Relaxed surfaces of Bi2TiO5 (Cmc21)

Miller indices refer to the conventional cell with roughly a = 15.8 Å, b = 5.6 Å, c = 5.5 Å. A slab's termination, or an adsorbate's site, needn't be the most stable one. Unless it was free, the lattice is the bulk crystal's, which may come from another functional.

A (310) slab (12 Bi, 30 O and 6 Ti atoms), relaxed in PBEsol with the first 18 atoms held:
48
Lattice="5.5004 0 0 0 11.486 0 0 0 27.1826" pbc="T T F"
O 0.638 1.643 11.172
O 3.388 9.843 12.189
O 1.57 6.696 12.568
Bi 0.051 5.032 12.749
O 4.32 6.829 12.694
Bi 0.051 8.796 12.817
Ti 0.235 1.261 12.868
O 3.968 1.664 13.247
O 0.638 11.077 13.351
O 3.388 4.468 13.832
O 1.218 2.395 13.935
Ti 2.985 2.797 14.314
Bi 2.801 6.748 14.365
Bi 2.801 10.513 14.434
O 1.57 8.715 14.489
O 4.32 8.849 14.615
O 0.638 5.701 14.994
O 3.388 2.415 16.011
O 0.464 9.44 7.557
O 1.64 2.752 8.845
O 4.502 2.744 8.874
Bi 0.313 4.571 8.969
Bi 0.207 0.998 9.126
Ti 0.329 8.802 9.072
O 0.999 7.061 9.386
O 4.006 8.916 9.651
O 3.676 0.4 10.01
O 1.259 10.017 10.223
Bi 3.021 2.781 10.474
Ti 3.067 10.227 10.463
O 4.374 4.792 10.62
O 1.648 4.689 10.693
Bi 2.752 6.588 10.664
Bi 0.002 8.957 16.519
O 4.398 10.855 16.489
O 1.624 10.752 16.563
Bi 0.271 1.278 16.708
Ti 0.317 5.317 16.719
O 4.009 5.527 16.959
O 0.926 3.658 17.172
O 1.256 6.629 17.531
O 3.749 8.483 17.797
Bi 2.957 3.06 18.057
Ti 3.08 6.742 18.111
Bi 3.063 10.973 18.213
O 1.752 1.314 18.309
O 4.391 1.306 18.337
O 3.214 6.105 19.625

A (100) slab (16 Bi, 40 O and 8 Ti atoms), relaxed in PBEsol with the first 28 atoms held:
64
Lattice="5.5004 0 0 0 11.1492 0 0 0 30.4488" pbc="T T F"
O 3.388 1.94 12.231
O 0.638 3.635 12.231
O 3.388 7.514 12.231
O 0.638 9.209 12.231
O 1.218 0.502 13.728
Ti 2.985 1.055 13.728
Ti 0.235 4.52 13.728
O 3.968 5.073 13.728
O 1.218 6.077 13.728
Ti 2.985 6.629 13.728
Ti 0.235 10.095 13.728
O 3.968 10.647 13.728
O 3.388 1.94 15.224
O 0.638 3.635 15.224
O 3.388 7.514 15.224
O 0.638 9.209 15.224
Bi 0.051 1.608 16.399
Bi 2.801 3.966 16.399
Bi 0.051 7.183 16.399
Bi 2.801 9.541 16.399
O 4.32 0.092 17.658
O 1.57 2.696 17.672
O 4.32 2.879 17.672
O 1.57 5.483 17.658
O 4.32 5.666 17.658
O 1.57 8.27 17.672
O 4.32 8.454 17.672
O 1.57 11.058 17.658
O 0.776 6.387 7.495
O 3.526 10.336 7.494
Bi 2.935 1.025 8.524
Bi 0.185 4.55 8.524
Bi 2.57 6.925 8.459
Bi 5.32 9.799 8.459
O 1.506 2.818 9.702
O 4.256 2.756 9.702
O 4.384 0.084 9.831
O 1.634 5.491 9.832
O 4.314 5.604 9.776
O 1.559 8.239 9.832
O 4.31 8.485 9.832
O 1.564 11.12 9.776
Bi 0.114 1.648 11.007
Bi 2.864 3.926 11.008
Bi 5.458 7.131 11.087
Bi 2.708 9.593 11.087
Bi 0.159 4.209 18.87
Bi 0.159 9.764 18.877
Bi 3.051 1.151 19.016
Bi 2.746 6.723 19.008
O 2.175 4.842 20.247
O 3.665 10.403 20.213
O 4.718 2.235 20.271
O 1.023 7.772 20.26
Ti 4.692 2.427 22.04
Ti 2.002 4.602 22.029
Ti 1.08 7.993 22.027
Ti 3.792 10.17 22.007
O 0.783 3.288 22.319
O 4.994 8.852 22.337
O 2.239 9.341 22.444
O 3.535 3.757 22.505
O 4.229 0.714 22.607
O 1.556 6.3 22.623

A (010) slab (16 Bi, 40 O and 8 Ti atoms), relaxed in PBEsol with the first 26 atoms held:
64
Lattice="5.5004 0 0 0 15.7488 0 0 0 26.9416" pbc="T T F"
O 3.388 1.497 11.23
O 3.388 14.252 11.23
O 3.968 7.874 11.575
O 1.57 3.944 11.985
O 1.57 11.805 11.985
O 4.32 3.944 12.169
O 4.32 11.805 12.169
O 1.218 7.874 12.579
O 0.638 1.497 12.925
O 0.638 14.252 12.925
Ti 2.985 7.874 13.132
Bi 2.801 2.672 13.256
Bi 2.801 13.077 13.256
Bi 0.051 5.203 13.685
Bi 0.051 10.546 13.685
Ti 0.235 0 13.81
O 3.388 6.378 14.017
O 3.388 9.371 14.017
O 3.968 0 14.362
O 1.57 3.93 14.773
O 1.57 11.819 14.773
O 4.32 3.93 14.956
O 4.32 11.819 14.956
O 1.218 0 15.366
O 0.638 6.378 15.712
O 0.638 9.371 15.712
O 0.338 1.579 7.419
O 0.338 14.17 7.419
Bi 0.144 3.655 7.703
Bi 0.144 12.093 7.703
Ti 0.123 0 8.276
O 3.923 0 8.863
O 1.609 3.636 9.136
O 1.609 12.113 9.136
O 4.329 3.724 9.268
O 4.329 12.025 9.268
O 1.12 0 9.822
O 0.825 6.389 10.172
O 0.825 9.36 10.172
Ti 2.904 0 10.349
Bi 2.608 5.018 10.384
Bi 2.608 10.731 10.384
Bi 5.452 2.567 10.921
Bi 5.452 13.182 10.921
Ti 0.292 7.874 11
Ti 3.042 0 15.942
Bi 2.702 5.308 16.021
Bi 2.702 10.441 16.021
Bi 5.358 2.856 16.558
Ti 0.154 7.874 16.593
Bi 5.358 12.893 16.558
O 3.575 1.486 16.769
O 3.575 14.263 16.769
O 3.87 7.874 17.119
O 1.579 4.151 17.674
O 1.579 11.598 17.674
O 4.36 4.239 17.806
O 4.36 11.51 17.806
O 1.172 7.874 18.079
Ti 2.873 7.874 18.665
Bi 2.894 4.219 19.238
Bi 2.894 11.53 19.238
O 3.088 6.295 19.523
O 3.088 9.454 19.523

A (110) slab (8 Bi, 20 O and 4 Ti atoms), relaxed in PBEsol with the first 14 atoms held:
32
Lattice="5.5004 0 0 0 8.3532 0 0 0 25.65" pbc="T T F"
Bi 0.051 2.125 10.822
Ti 2.985 7.775 11.192
O 1.57 3.688 11.422
O 3.388 1.128 11.527
O 4.32 3.749 11.595
O 3.388 6.659 12.526
Bi 0.051 5.441 12.605
Bi 2.801 2.912 13.045
O 0.638 1.694 13.124
O 1.57 4.604 14.055
O 0.638 7.225 14.123
O 4.32 4.666 14.228
Ti 0.235 0.578 14.458
Bi 2.801 6.228 14.828
Bi 0.426 4.053 7.434
O 0.692 6.053 7.994
O 2.197 3.464 8.253
O 0.272 0.705 8.633
Ti 0.226 7.436 9.141
O 4.865 3.629 9.179
Bi 3.009 4.617 9.831
O 4.021 7.106 9.83
O 1.253 7.395 10.712
O 4.004 0.958 14.938
O 1.27 1.247 15.82
Bi 0.258 3.736 15.819
Ti 2.976 0.917 16.509
O 2.115 4.724 16.471
O 3.023 7.648 17.017
O 4.947 4.889 17.397
O 3.443 2.301 17.656
Bi 3.176 4.3 18.216
